Relaxed point defects in Ir3Al5Bi4O18 (P2)

Each is one defect in a periodic cell, named by the atoms that it adds and removes. Nearby atoms may have rearranged, and its site needn't be the most stable one. Unless it was free, the lattice is the bulk crystal's, which may come from another functional.

One Al vacancy (Al9Bi8Ir6O36, charge -3), loosely relaxed in r2SCAN:
59
Lattice="0.0181 6.0225 -7.9439 -0.0181 6.0225 7.9439 8.0971 6.0225 0.0234" pbc="T T T"
O 6.394 10.576 -7.214
O 3.551 9.088 -6.659
Bi 1.419 6.159 -6.566
Bi 5.43 11.574 -5.632
O 7.594 12.104 -5.194
Al 2.822 9.085 -5.114
O 1.84 7.566 -4.97
Ir 0.01 7.611 -3.976
Ir 8.104 10.56 -3.951
O 3.996 9.286 -3.835
O 6.276 13.582 -2.965
O 6.271 7.594 -2.935
O 0.682 3.044 -2.759
O 0.681 9.102 -2.761
O 6.376 10.58 -2.824
O 0.522 6.081 -2.732
Al 5.334 9.107 -2.741
Bi 2.694 11.972 -2.573
Bi 2.686 5.563 -2.3
Bi 6.695 12.184 -1.361
Bi 6.616 6.034 -1.275
O 4.528 6.097 -1.239
O 2.397 7.496 -1.208
Al 1.392 8.957 -1.176
Al 1.161 2.923 -1.067
O 4.747 9.208 -1.093
O 4.527 11.931 -1.147
O 2.32 10.501 -0.968
O 1.739 4.548 -0.717
Ir 4.049 7.601 0.013
O 0.155 8.591 -0.01
O 7.95 8.593 0.034
Al 4.049 10.484 0.013
Ir 4.053 13.638 0.015
O 5.779 10.502 0.991
O 3.355 9.208 1.123
O 5.82 13.554 1.099
Al 6.938 14.968 1.082
O 5.702 7.494 1.229
Al 6.707 8.956 1.195
O 3.569 11.927 1.173
Bi 1.478 6.038 1.293
O 3.566 6.101 1.265
Bi 5.408 11.974 2.594
O 7.564 12.083 2.714
Al 2.759 9.105 2.767
O 7.412 9.103 2.782
O 1.716 10.578 2.845
O 7.405 15.09 2.779
O 1.751 4.537 2.874
O 1.817 7.593 2.953
O 4.082 9.275 3.881
Ir -0.008 4.546 3.969
Ir 8.085 13.62 3.993
Al 5.28 9.08 5.138
O 6.325 10.562 5.081
O 0.518 6.063 5.247
O 4.602 9.079 6.705
O 2.272 7.54 6.861

One Ir vacancy (Al10Bi8Ir5O36, charge -3), loosely relaxed in r2SCAN:
59
Lattice="0.0181 6.0225 -7.9439 -0.0181 6.0225 7.9439 8.0971 6.0225 0.0234" pbc="T T T"
O 5.781 10.492 -7.005
O 3.431 9.131 -6.788
Bi 1.443 6.432 -6.366
O 7.645 11.999 -5.305
Bi 5.573 12.061 -5.313
Al 2.934 9.1 -5.076
O 2.372 7.453 -4.787
Ir 0.013 4.559 -3.976
O 4.199 9.422 -3.924
O 5.766 13.48 -3.124
O 0.715 3.031 -2.818
O 6.315 7.561 -2.843
O 6.431 10.6 -2.758
O 0.741 8.987 -2.737
Al 5.418 9.136 -2.711
O 0.469 5.984 -2.624
Bi 2.542 6.043 -2.607
Bi 2.678 11.845 -2.532
Bi 6.675 12.438 -1.547
Al 1.33 3.007 -1.177
O 4.559 5.873 -1.14
Al 1.267 9.026 -1.122
O 4.702 9.127 -1.105
O 4.521 11.873 -1.127
O 2.269 7.517 -1.015
O 2.329 4.468 -0.913
O 2.316 10.487 -0.889
O 0.006 2.864 -0.072
Al 4.047 4.414 0.012
Ir 4.05 7.521 0.012
Al 4.05 10.435 0.016
Ir 4.049 13.539 0.012
O 8.068 14.916 0.056
O 5.782 10.481 0.931
O 5.826 7.517 1.046
Al 6.839 9.021 1.14
O 3.398 9.123 1.131
O 3.539 5.875 1.161
O 3.581 11.876 1.153
O 5.759 13.546 1.18
Al 6.767 15.054 1.19
Bi 1.389 5.991 1.33
Bi 5.416 11.855 2.562
O 7.438 8.966 2.73
Al 2.684 9.136 2.738
O 7.589 11.988 2.73
O 1.675 10.605 2.779
O 7.403 15.076 2.824
O 1.748 4.456 2.851
O 1.784 7.562 2.861
O 3.908 9.415 3.947
Ir -0.001 4.352 3.965
Ir -0.007 7.529 3.968
Al 5.168 9.099 5.107
O 6.346 10.466 5.116
O 0.484 5.963 5.231
Bi 6.693 12.013 6.634
O 2.319 7.521 6.787
O 4.664 9.133 6.814

One Ir vacancy (Al10Bi8Ir5O36, charge -2, atomic moments summing to 0.9 μB), loosely relaxed in r2SCAN:
59
Lattice="0.0181 6.0225 -7.9439 -0.0181 6.0225 7.9439 8.0971 6.0225 0.0234" pbc="T T T"
O 5.788 10.497 -6.998
O 3.431 9.132 -6.794
Bi 1.443 6.402 -6.385
Bi 5.565 12.042 -5.313
O 7.645 12.031 -5.28
Al 2.948 9.085 -5.082
O 2.336 7.456 -4.803
Ir 0.013 4.565 -3.976
O 4.205 9.407 -3.922
O 5.794 13.48 -3.113
O 0.716 3.027 -2.832
O 6.325 7.547 -2.839
O 6.436 10.597 -2.756
O 0.808 9.077 -2.747
Al 5.426 9.127 -2.709
O 0.472 6.014 -2.649
Bi 2.551 6.022 -2.607
Bi 2.725 11.879 -2.539
Bi 6.677 12.415 -1.533
Al 1.323 3.013 -1.18
O 4.571 5.869 -1.136
Al 1.296 9.042 -1.09
O 4.725 9.124 -1.092
O 4.526 11.874 -1.126
O 2.267 7.521 -1.026
O 2.325 4.474 -0.92
O 2.332 10.504 -0.91
O 0.015 2.891 -0.048
Al 4.049 4.413 0.012
Ir 4.05 7.52 0.011
Al 4.05 10.434 0.014
Ir 4.05 13.543 0.011
O 8.063 14.943 0.04
O 5.766 10.5 0.946
O 5.828 7.521 1.055
Al 6.806 9.038 1.11
O 3.375 9.121 1.117
O 3.575 11.876 1.149
O 3.529 5.87 1.157
O 5.768 13.546 1.184
Al 6.774 15.059 1.196
Bi 1.393 5.986 1.332
Bi 5.371 11.885 2.568
Al 2.678 9.127 2.735
O 7.345 9.063 2.75
O 1.67 10.6 2.776
O 7.578 11.924 2.788
O 7.402 15.071 2.84
O 1.734 4.425 2.856
O 1.778 7.548 2.859
O 3.903 9.404 3.945
Ir -0.001 4.302 3.968
Ir -0.006 7.514 3.97
Al 5.156 9.084 5.11
O 6.358 10.44 5.108
O 0.499 5.903 5.179
Bi 6.69 12.007 6.632
O 2.313 7.522 6.783
O 4.667 9.134 6.818

One Bi vacancy (Al10Bi7Ir6O36, charge -3), loosely relaxed in r2SCAN:
59
Lattice="0.0181 6.0225 -7.9439 -0.0181 6.0225 7.9439 8.0971 6.0225 0.0234" pbc="T T T"
O 5.791 10.549 -6.948
O 3.557 9.114 -6.742
Bi 1.443 6.077 -6.577
Bi 5.426 11.952 -5.377
O 7.595 12.081 -5.212
O 1.868 7.568 -5.067
Al 2.83 9.093 -5.137
Ir 0.059 4.528 -3.974
Ir 0.083 7.577 -3.969
O 4.107 9.268 -3.961
O 6.289 7.566 -2.909
O 6.355 13.62 -2.876
O 0.791 3.039 -2.817
O 0.862 9.058 -2.81
Al 5.345 9.089 -2.76
O 6.401 10.547 -2.841
O 0.51 6.041 -2.712
Bi 2.671 11.926 -2.56
Bi 6.835 12.119 -1.374
Bi 6.572 6.063 -1.306
O 4.466 5.854 -1.155
O 4.576 11.902 -1.16
Al 1.275 2.991 -1.121
Al 1.267 9.025 -1.085
O 4.702 9.156 -1.125
O 2.319 10.507 -0.921
O 2.089 7.557 -0.604
O 2.132 4.398 -0.539
Al 3.902 4.434 -0.058
O 7.959 8.757 -0.112
O 7.892 15.124 -0.138
Ir 4.031 7.54 0.007
Al 4.08 10.442 0.002
Ir 4.087 13.562 0
O 5.791 10.486 0.997
Bi 1.365 6.023 1.088
O 5.83 7.474 1.095
Al 6.788 8.988 1.138
O 3.584 11.91 1.126
O 3.523 5.916 1.155
O 3.444 9.168 1.151
O 5.793 13.534 1.157
Al 6.742 15.072 1.152
Bi 5.401 11.92 2.622
O 7.515 9.077 2.723
O 7.469 15.069 2.739
O 1.793 4.54 2.841
Al 2.773 9.04 2.783
O 1.773 10.547 2.836
O 7.524 12.052 2.755
O 1.794 7.545 2.851
O 4.098 9 3.922
Ir 0.049 4.52 3.956
Ir 0.019 7.567 3.951
O 6.332 10.554 5.037
Al 5.306 9.082 5.167
O 0.507 6.043 5.255
O 2.313 7.521 6.835
O 4.643 9.166 6.806

One Bi vacancy (Al10Bi7Ir6O36, charge -2, atomic moments summing to 1 μB), loosely relaxed in r2SCAN:
59
Lattice="0.0181 6.0225 -7.9439 -0.0181 6.0225 7.9439 8.0971 6.0225 0.0234" pbc="T T T"
O 5.782 10.562 -6.938
O 3.548 9.113 -6.754
Bi 1.445 6.069 -6.598
O 7.61 12.078 -5.184
O 1.849 7.575 -5.077
Al 2.834 9.095 -5.144
Ir 0.088 4.52 -3.97
Ir 0.096 7.588 -3.966
O 4.106 9.272 -3.964
O 6.299 7.564 -2.908
O 6.421 10.541 -2.854
O 6.379 13.62 -2.865
O 0.809 3.041 -2.811
O 0.511 6.049 -2.786
O 0.852 9.047 -2.79
Al 5.344 9.083 -2.764
Bi 2.695 11.935 -2.575
Bi 6.799 12.102 -1.364
Bi 6.577 6.049 -1.315
O 4.478 5.863 -1.154
O 4.596 11.9 -1.152
Al 1.288 2.991 -1.106
Al 1.273 9.036 -1.061
O 4.716 9.158 -1.122
O 2.331 10.516 -0.936
O 2.133 4.419 -0.553
O 2.077 7.548 -0.604
Al 3.902 4.44 -0.065
O 7.978 8.774 -0.089
O 7.913 15.155 -0.095
Ir 4.023 7.541 0.001
Al 4.082 10.439 0.005
Ir 4.094 13.565 0
O 5.792 10.493 1.007
Bi 1.358 6.017 1.082
O 5.836 7.463 1.064
Al 6.776 8.986 1.131
O 3.434 9.168 1.145
O 3.58 11.914 1.123
O 3.513 5.92 1.152
O 5.807 13.536 1.161
Al 6.733 15.089 1.163
Bi 5.387 5.954 2.554
Bi 5.383 11.928 2.634
O 1.777 4.529 2.841
O 1.779 7.545 2.848
Al 2.779 9.027 2.78
O 7.448 9.038 2.757
O 1.775 10.539 2.839
O 7.515 12.048 2.797
O 7.424 15.105 2.785
O 4.104 8.964 3.917
Ir 0.036 4.487 3.95
Ir 0.015 7.584 3.95
O 6.328 10.547 5.029
O 0.533 6.031 5.183
Al 5.303 9.075 5.166
O 2.317 7.514 6.835
O 4.649 9.169 6.806

One interstitial O atom (Al10Bi8Ir6O37, charge -2), loosely relaxed in r2SCAN:
61
Lattice="0.0181 6.0225 -7.9439 -0.0181 6.0225 7.9439 8.0971 6.0225 0.0234" pbc="T T T"
O 5.689 10.478 -6.921
O 3.284 9.192 -6.807
Bi 1.346 6.073 -6.666
Bi 5.414 11.93 -5.363
O 7.59 12.119 -5.224
Al 2.733 9.12 -5.118
O 1.794 7.599 -4.954
Ir 0.021 4.56 -3.996
O 4.042 9.218 -3.953
Ir 8.071 13.638 -3.9
O 6.289 7.597 -2.954
O 6.341 10.614 -2.906
O 0.7 3.075 -2.796
Al 5.351 9.117 -2.786
O 6.27 13.624 -2.812
O 0.502 6.069 -2.674
O 0.558 9.108 -2.664
Bi 2.675 6.055 -2.527
Bi 2.668 11.932 -2.542
Bi 6.742 6.067 -1.235
Bi 6.738 12.16 -1.249
Al 1.29 3.047 -1.141
O 4.531 5.905 -1.106
O 2.341 7.631 -1.104
O 4.799 9.192 -1.098
O 4.536 11.979 -1.122
O 2.303 4.531 -0.969
O 2.395 10.479 -0.984
Al 1.076 9.113 -0.948
Al 4.008 4.457 0.045
Ir 4.07 7.592 0.008
O 8.08 9.025 0.032
Al 4.056 10.479 -0.006
Ir 3.994 13.615 0.031
O 8.088 13.976 0.038
O 8.076 16.369 0.023
O 5.762 10.553 1.008
Al 6.991 15.135 0.986
O 3.39 9.191 1.122
O 3.535 11.928 1.147
O 5.727 13.653 1.137
O 3.529 5.956 1.163
O 5.799 7.546 1.153
Al 6.772 9.068 1.181
Bi 1.327 6.143 1.287
Bi 5.393 12.081 2.566
O 7.564 12.091 2.713
O 7.506 15.132 2.703
Al 2.773 9.115 2.776
O 7.363 9.097 2.836
O 1.76 10.604 2.845
O 1.725 4.593 2.949
O 1.796 7.603 2.854
Ir -0.007 7.615 3.939
O 4.023 9.151 3.992
Ir 8.044 10.582 4.036
O 6.286 10.602 5.139
Al 5.274 9.114 5.207
O 0.475 6.096 5.262
O 2.245 7.546 6.832
O 4.655 9.191 6.861

One interstitial Al atom (Al11Bi8Ir6O36, charge +3), loosely relaxed in r2SCAN:
61
Lattice="0.0181 6.0225 -7.9439 -0.0181 6.0225 7.9439 8.0971 6.0225 0.0234" pbc="T T T"
O 5.675 10.459 -6.878
O 3.134 9.132 -6.786
Bi 5.44 11.959 -5.314
O 1.735 7.71 -5.24
O 7.609 12.072 -5.23
Al 3.027 9.069 -4.974
Ir 0.018 7.589 -3.989
Ir 8.069 10.552 -3.903
O 4.168 9.134 -3.766
O 6.333 13.603 -2.87
O 6.333 7.511 -2.805
O 0.71 9.056 -2.776
O 6.365 10.606 -2.754
O 0.548 3.027 -2.732
O 0.499 6.094 -2.701
Al 5.465 9.069 -2.607
Bi 2.683 5.95 -2.531
Bi 2.692 11.937 -2.525
Bi 6.695 5.994 -1.295
Bi 6.7 12.175 -1.284
Al 1.371 3.001 -1.235
O 4.527 5.891 -1.087
Al 1.292 9.025 -1.121
O 4.537 11.947 -1.075
O 2.315 4.483 -0.983
O 2.267 7.512 -1.041
O 4.911 9.121 -0.914
O 2.371 10.465 -0.916
Al 3.993 4.426 0.041
O 0.163 2.985 0.133
Ir 4.02 7.532 0.073
O 0.041 8.996 0.109
Al 4.07 10.46 0.075
Ir 3.969 13.562 0.068
Al 6.583 9.046 1.018
O 5.752 10.587 1.008
O 5.79 7.474 1.097
O 3.468 5.863 1.18
O 3.401 9.157 1.202
Bi 1.347 11.711 1.239
O 3.49 11.897 1.207
O 5.723 13.576 1.169
Al 6.75 15.053 1.219
Bi 1.382 6.45 1.259
Al 1.062 3.036 1.647
O 7.552 9.049 2.563
Bi 5.449 11.996 2.64
O 1.683 4.357 2.734
O 7.616 12.042 2.699
Al 2.821 9.084 2.875
O 7.36 15.074 2.871
O 1.828 7.578 3.004
O 1.735 10.524 2.957
Ir -0.003 4.493 3.956
Ir 8.073 13.568 4.03
O 4.055 9.175 4.072
O 6.356 10.548 5.103
O 0.49 5.969 5.242
Al 5.313 9.08 5.258
O 2.227 7.478 6.87
O 4.678 9.135 6.914

One interstitial Al atom (Al11Bi8Ir6O36, charge +2, atomic moments summing to 0.7 μB), loosely relaxed in r2SCAN:
61
Lattice="0.0181 6.0225 -7.9439 -0.0181 6.0225 7.9439 8.0971 6.0225 0.0234" pbc="T T T"
O 5.696 10.447 -6.887
O 3.145 9.11 -6.763
Bi 5.466 11.952 -5.32
O 7.621 12.079 -5.177
O 1.865 7.822 -4.95
Al 3.046 9.189 -4.929
Ir 0.037 7.596 -3.923
Ir 8.101 10.572 -3.873
O 4.249 9.402 -3.796
O 6.285 13.579 -2.896
O 6.299 7.538 -2.831
O 0.687 9.096 -2.753
O 0.576 3.012 -2.74
O 6.427 10.624 -2.689
Bi 2.69 5.929 -2.561
O 0.513 6.097 -2.644
Al 5.484 9.126 -2.601
Bi 2.687 11.92 -2.536
Bi 6.701 5.998 -1.316
Al 1.37 2.996 -1.226
Bi 6.696 12.227 -1.241
O 4.541 5.876 -1.095
O 2.295 7.501 -1.059
Al 1.282 8.992 -1.105
O 4.525 11.933 -1.091
O 2.34 4.463 -0.992
O 2.369 10.436 -0.97
O 4.886 9.121 -0.933
Al 4.003 4.415 0.037
O 0.182 3.04 0.15
Ir 4.034 7.519 0.066
Al 4.033 10.445 0.063
Ir 3.964 13.543 0.062
O 8.071 14.773 0.067
Al 6.619 9.051 1.037
O 5.732 10.564 1.022
O 5.808 7.482 1.099
O 3.483 5.852 1.177
O 3.379 9.133 1.184
Bi 1.232 11.729 1.168
O 3.447 11.878 1.164
O 5.681 13.575 1.212
Al 6.758 15.025 1.213
Bi 1.365 6.36 1.252
Al 1.117 2.855 1.667
O 7.587 9.012 2.575
Bi 5.377 11.972 2.627
O 1.655 4.395 2.667
O 7.558 12.048 2.69
Al 2.777 9.108 2.853
O 7.4 15.115 2.852
O 1.795 7.579 2.962
O 1.762 10.594 2.994
Ir -0.008 4.5 3.929
O 4.036 9.158 4.046
Ir 8.056 13.581 4.004
O 6.346 10.542 5.084
O 0.473 5.982 5.207
Al 5.291 9.074 5.24
O 2.241 7.473 6.84
O 4.689 9.128 6.909

One interstitial Ir atom (Al10Bi8Ir7O36, charge +1), loosely relaxed in r2SCAN:
61
Lattice="0.0181 6.0225 -7.9439 -0.0181 6.0225 7.9439 8.0971 6.0225 0.0234" pbc="T T T"
O 5.825 10.541 -6.976
O 3.623 9.075 -6.687
Bi 1.441 6.149 -6.569
Bi 5.395 11.904 -5.335
O 7.555 12.109 -5.221
Al 2.923 9.018 -5.052
O 1.977 7.469 -4.884
Ir 0.02 4.566 -3.988
Ir 0.073 7.637 -4.027
O 4.107 9.273 -3.825
O 6.29 13.648 -2.997
O 0.808 3.09 -2.867
O 6.293 7.571 -2.895
O 0.792 9.085 -2.828
O 6.409 10.594 -2.8
O 0.46 6.13 -2.726
Al 5.396 9.115 -2.675
Bi 2.702 11.845 -2.591
Bi 2.617 5.812 -2.527
Bi 6.66 6.085 -1.336
Bi 6.669 12.213 -1.343
Al 1.304 2.841 -1.24
Al 1.317 9.012 -1.159
O 4.516 11.888 -1.172
O 4.484 5.844 -1.125
O 2.307 7.488 -1.147
O 4.818 9.134 -0.999
O 2.338 10.466 -0.944
O 2.216 4.335 -0.738
O 7.858 8.768 -0.269
Ir 4.014 7.514 0.023
Al 4.012 10.438 0.033
Ir 4.091 13.55 -0.004
O 8.082 14.933 -0.025
Al 4.058 4.391 0.082
Al 6.576 9.028 0.988
O 5.681 10.544 1.013
Ir 0.922 3.769 1.079
O 3.341 9.117 1.14
O 3.551 11.92 1.141
O 5.823 13.548 1.118
O 3.473 5.873 1.151
Bi 1.299 6.449 1.208
O 5.685 7.518 1.205
Al 6.805 15.069 1.156
O 7.665 9.105 2.489
Bi 5.419 11.994 2.603
O 7.584 12.09 2.738
Al 2.773 9.12 2.823
O 1.724 10.593 2.822
O 7.473 15.104 2.786
O 1.802 4.436 2.855
O 1.876 7.561 3.043
Ir 0.042 4.526 3.947
Ir 0.022 7.594 3.986
O 4.052 9.335 3.984
O 6.361 10.6 5.053
O 0.486 6.015 5.24
Al 5.307 9.142 5.171
O 2.327 7.436 6.81
O 4.694 9.166 6.834

One interstitial Bi atom (Al10Bi9Ir6O36, charge +3), loosely relaxed in r2SCAN:
61
Lattice="0.0181 6.0225 -7.9439 -0.0181 6.0225 7.9439 8.0971 6.0225 0.0234" pbc="T T T"
O 5.705 10.52 -6.932
O 3.225 9.178 -6.759
Bi 1.21 7.591 -6.703
Bi 5.467 12.03 -5.322
O 7.66 12.091 -5.239
Al 2.896 9.318 -4.974
O 2.03 7.756 -4.707
Ir 0.075 4.538 -3.928
Ir 0.094 7.576 -3.916
O 4.183 9.536 -3.891
O 6.242 7.597 -2.912
O 6.402 10.645 -2.858
O 0.613 2.989 -2.833
O 0.665 9.137 -2.839
O 6.423 13.55 -2.815
O 0.561 6.044 -2.655
Al 5.382 9.176 -2.689
Bi 2.753 6.001 -2.59
Bi 2.615 12.005 -2.574
Bi 6.655 6.052 -1.403
Al 1.282 3.149 -1.275
Al 1.279 8.969 -1.254
Bi 6.707 12.082 -1.272
O 4.527 5.966 -1.086
O 2.269 7.517 -1.09
O 4.493 11.983 -1.121
O 2.376 4.508 -1.033
O 4.747 9.204 -1.032
O 2.272 10.456 -0.971
Al 4.018 4.463 0.033
Ir 3.994 7.594 0.047
O 8.083 9.181 -0.017
Al 4.015 10.514 0.019
Ir 3.914 13.585 0.04
O 8.064 14.999 -0.026
O 5.781 7.572 1.084
Al 6.661 9.124 1.104
O 5.627 10.55 1.053
O 3.312 11.908 1.121
O 5.672 13.562 1.097
Al 6.649 15.048 1.092
O 3.501 5.918 1.168
O 3.237 9.201 1.207
Bi 1.352 6.061 1.293
Bi 1.213 10.575 1.272
O 7.637 8.967 2.606
Bi 5.279 12.035 2.587
O 7.451 12.072 2.647
O 7.579 15.177 2.627
O 1.717 4.652 2.923
O 1.713 7.51 2.864
Al 2.886 8.848 2.969
O 2.003 10.386 3.281
Ir 8.014 10.541 3.902
Ir 8.012 13.612 3.903
O 4.16 8.567 4.058
O 6.214 10.541 5.002
O 0.371 6.047 5.119
Al 5.349 8.97 5.262
O 2.135 7.586 6.862
O 4.727 9.137 6.921

One interstitial Bi atom (Al10Bi9Ir6O36, charge +1), loosely relaxed in r2SCAN:
61
Lattice="0.0181 6.0225 -7.9439 -0.0181 6.0225 7.9439 8.0971 6.0225 0.0234" pbc="T T T"
O 5.73 10.459 -6.958
Bi 1.477 6.146 -6.654
O 7.553 12.134 -5.301
Al 2.635 9.132 -5.147
O 1.711 7.62 -4.975
O 4.131 9.035 -4.159
Ir 8.03 10.585 -4.011
Ir 7.985 13.637 -3.952
O 6.215 10.601 -2.976
O 0.637 3.08 -2.89
O 6.311 7.577 -2.853
O 0.485 6.097 -2.811
Al 5.314 9.08 -2.794
O 6.25 13.544 -2.785
O 0.554 9.047 -2.699
Bi 2.622 6.163 -2.512
Al 1.325 3.032 -1.272
Bi 6.695 6.094 -1.286
O 4.67 9.116 -1.172
Al 1.363 9.282 -1.168
O 2.549 10.589 -1.182
Bi 6.733 12.059 -1.231
O 2.257 4.573 -1.069
O 4.521 5.906 -1.1
O 4.587 12.074 -1.035
O 2.114 7.644 -0.943
O 0.108 2.771 -0.069
Al 4.085 10.484 -0.073
Al 3.931 4.473 0.01
Ir 3.981 7.571 0.014
O 0.302 10.104 -0.021
Ir 3.919 13.603 0.196
O 7.07 13.693 0.547
O 5.863 10.376 0.746
O 5.803 7.424 0.938
Al 7.172 15.406 0.93
Al 6.84 8.889 0.956
O 3.121 3.247 1.117
O 3.466 5.92 1.162
O 3.409 9.212 1.153
Bi 1.237 6.052 1.32
O 3.592 11.793 1.25
Bi 5.444 13.593 2.214
Bi 5.384 5.941 2.537
O 7.161 9.078 2.718
O 7.498 11.996 2.739
O 7.376 15.124 2.703
O 1.697 7.582 2.808
Al 2.656 9.082 2.772
O 1.734 10.613 2.928
Bi 5.372 10.696 2.863
O 1.671 4.604 3.019
O 4.011 9.017 3.985
Ir 8.005 10.522 4.045
Ir 8.046 13.591 3.954
O 0.529 6.03 5.157
O 6.209 10.459 5.179
Bi 2.766 6.078 5.258
Al 5.203 8.946 5.351
O 2.266 7.573 6.617
O 4.534 9.117 6.939

One interstitial Bi atom (Al10Bi9Ir6O36, charge +2, atomic moments summing to 0.9 μB), loosely relaxed in r2SCAN:
61
Lattice="0.0181 6.0225 -7.9439 -0.0181 6.0225 7.9439 8.0971 6.0225 0.0234" pbc="T T T"
O 5.744 10.559 -6.939
Bi 1.242 7.577 -6.71
O 3.383 9.199 -6.716
Bi 5.427 12.033 -5.306
O 7.58 12.081 -5.185
Al 2.895 9.295 -4.979
O 2.072 7.712 -4.684
Ir 0.072 4.528 -3.944
Ir 0.095 7.575 -3.939
O 4.138 9.57 -3.847
O 0.686 2.986 -2.868
O 6.233 7.602 -2.917
O 0.718 9.13 -2.859
O 6.4 10.637 -2.872
O 6.412 13.549 -2.849
O 0.564 6.042 -2.674
Al 5.373 9.177 -2.691
Bi 2.746 5.981 -2.588
Bi 2.618 11.987 -2.572
Bi 6.665 6.079 -1.376
Al 1.255 3.135 -1.264
Bi 6.708 12.082 -1.289
Al 1.258 8.963 -1.24
O 4.532 5.94 -1.092
O 2.264 7.515 -1.081
O 4.487 11.978 -1.127
O 2.361 4.49 -1.002
O 4.753 9.203 -1.034
O 2.267 10.452 -0.964
O 7.965 9.185 -0.123
O 7.979 14.977 -0.097
Al 4.039 4.461 0.041
Ir 4.009 7.586 0.042
Al 4.022 10.497 0.03
Ir 3.927 13.585 0.047
O 5.651 10.57 1.033
O 5.774 7.563 1.1
Al 6.657 9.12 1.096
O 3.343 11.891 1.123
O 5.672 13.555 1.108
Al 6.644 15.052 1.092
O 3.489 5.919 1.152
O 3.322 9.179 1.215
Bi 1.345 6.074 1.292
Bi 1.192 10.646 1.259
O 7.56 9 2.635
Bi 5.275 12.016 2.584
O 7.439 12.067 2.663
O 7.503 15.143 2.659
O 1.701 4.623 2.884
O 1.727 7.513 2.869
Al 2.879 8.883 2.955
O 2.02 10.435 3.283
Ir 8.016 10.544 3.915
Ir 8.019 13.602 3.912
O 4.153 8.641 4.06
O 6.24 10.547 5.037
O 0.393 6.041 5.146
Al 5.357 8.986 5.26
O 2.144 7.579 6.856
O 4.741 9.133 6.925

O in place of one Al atom (Al9Bi8Ir6O37, charge -3), loosely relaxed in r2SCAN:
60
Lattice="0.0181 6.0225 -7.9439 -0.0181 6.0225 7.9439 8.0971 6.0225 0.0234" pbc="T T T"
O 5.614 10.397 -6.936
Bi 1.354 6.196 -6.523
Bi 5.292 11.864 -5.378
O 7.48 11.93 -5.176
O 1.708 7.311 -4.823
O 4.458 8.428 -3.976
Ir 7.966 13.544 -3.956
Ir 0.093 4.472 -3.893
O 4.415 9.947 -3.918
O 6.154 13.529 -2.881
O 0.512 9.025 -2.767
O 0.874 3.008 -2.724
O 0.543 6.076 -2.728
Bi 2.696 6.209 -2.711
Al 5.536 9.055 -2.662
Bi 2.726 11.886 -2.74
O 6.554 7.55 -2.577
O 6.614 10.489 -2.584
Bi 6.75 12.171 -1.254
O 2.334 4.691 -1.207
Al 1.247 9.085 -1.165
O 4.642 11.839 -1.152
O 4.608 5.917 -1.139
O 2.236 7.595 -1.094
O 4.748 9.132 -1.087
O 2.364 10.481 -1.11
Al 1.5 3.076 -0.972
Al 3.912 4.435 -0.146
Ir 3.97 13.575 -0.146
Ir 4.027 7.546 -0.025
Al 4.026 10.459 -0.047
O 8.042 15.174 0.022
O 0.038 3.151 0.051
O 2.883 3.114 0.563
O 5.849 7.467 0.958
O 3.321 9.166 1.038
O 5.706 10.537 1.004
O 3.473 11.939 1.048
O 5.768 13.58 1.018
O 3.482 5.867 1.084
Al 6.746 9.05 1.118
Al 6.766 15.067 1.204
Bi 1.339 5.785 1.446
Bi 5.3 12.098 2.527
O 1.689 7.558 2.73
Al 2.686 9.032 2.671
O 7.202 9.034 2.821
O 1.712 10.519 2.777
O 7.462 12.128 2.78
O 7.378 15.065 2.852
O 1.724 4.725 3.184
O 3.963 8.978 3.844
Ir 7.968 10.531 3.994
Ir 0.051 7.568 4.05
O 6.124 10.559 4.984
Al 5.191 9.027 5.06
O 0.534 5.975 5.217
O 2.24 7.432 6.741
O 4.629 9.163 6.714
Bi 6.722 11.865 6.667

O in place of one Al atom (Al9Bi8Ir6O37, charge -5), loosely relaxed in r2SCAN:
60
Lattice="0.0181 6.0225 -7.9439 -0.0181 6.0225 7.9439 8.0971 6.0225 0.0234" pbc="T T T"
O 3.179 9.153 -6.852
O 5.534 10.378 -6.721
Bi 5.463 11.976 -5.306
O 7.605 11.971 -5.323
Al 2.641 9.065 -5.155
O 1.767 7.518 -5.099
Ir 0.086 4.491 -4.078
Ir 8.105 13.582 -4.03
O 3.895 9.134 -3.926
O 6.258 10.563 -3.262
O 6.255 7.565 -3.19
O 0.67 9.064 -2.949
Al 5.333 9.072 -2.921
O 0.798 3.026 -2.846
O 0.604 6.043 -2.804
O 6.344 13.578 -2.814
Bi 2.752 6.1 -2.501
Bi 2.746 11.779 -2.496
Al 1.402 2.998 -1.209
O 4.867 9.177 -1.179
Bi 6.905 12.173 -1.232
O 4.67 5.803 -1.059
O 4.718 12.014 -1.056
O 2.401 4.469 -1.047
O 2.365 7.354 -0.9
O 2.511 10.684 -0.767
O 0.079 3.006 -0.089
Ir 4.182 7.523 -0.018
Al 4.194 10.47 0.018
Al 4.018 4.418 0.089
Ir 4.016 13.574 0.101
O 7.637 13.738 0.053
O 7.8 16.453 0.139
O 5.984 7.486 1.028
O 5.879 10.539 0.956
Al 6.863 15.081 0.994
O 3.536 5.95 1.13
Bi 1.331 6.195 1.137
Al 6.864 9.045 1.068
Bi 1.39 11.839 1.114
O 3.594 9.132 1.154
O 3.628 11.889 1.225
O 5.511 13.729 1.462
O 7.57 12.15 2.618
O 7.61 15.063 2.628
O 7.385 9.05 2.729
Bi 5.425 11.993 2.697
O 1.692 4.573 2.81
O 1.866 7.563 2.786
Al 2.886 9.036 2.765
O 1.868 10.509 2.823
Ir 0.06 7.576 3.878
Ir 8.057 10.541 3.914
O 4.085 9.04 4.039
O 0.568 6.01 5.17
O 6.35 10.501 5.153
Al 5.341 9.033 5.265
O 2.371 7.524 6.729
Bi 6.875 11.925 6.747
O 4.739 9.138 6.932
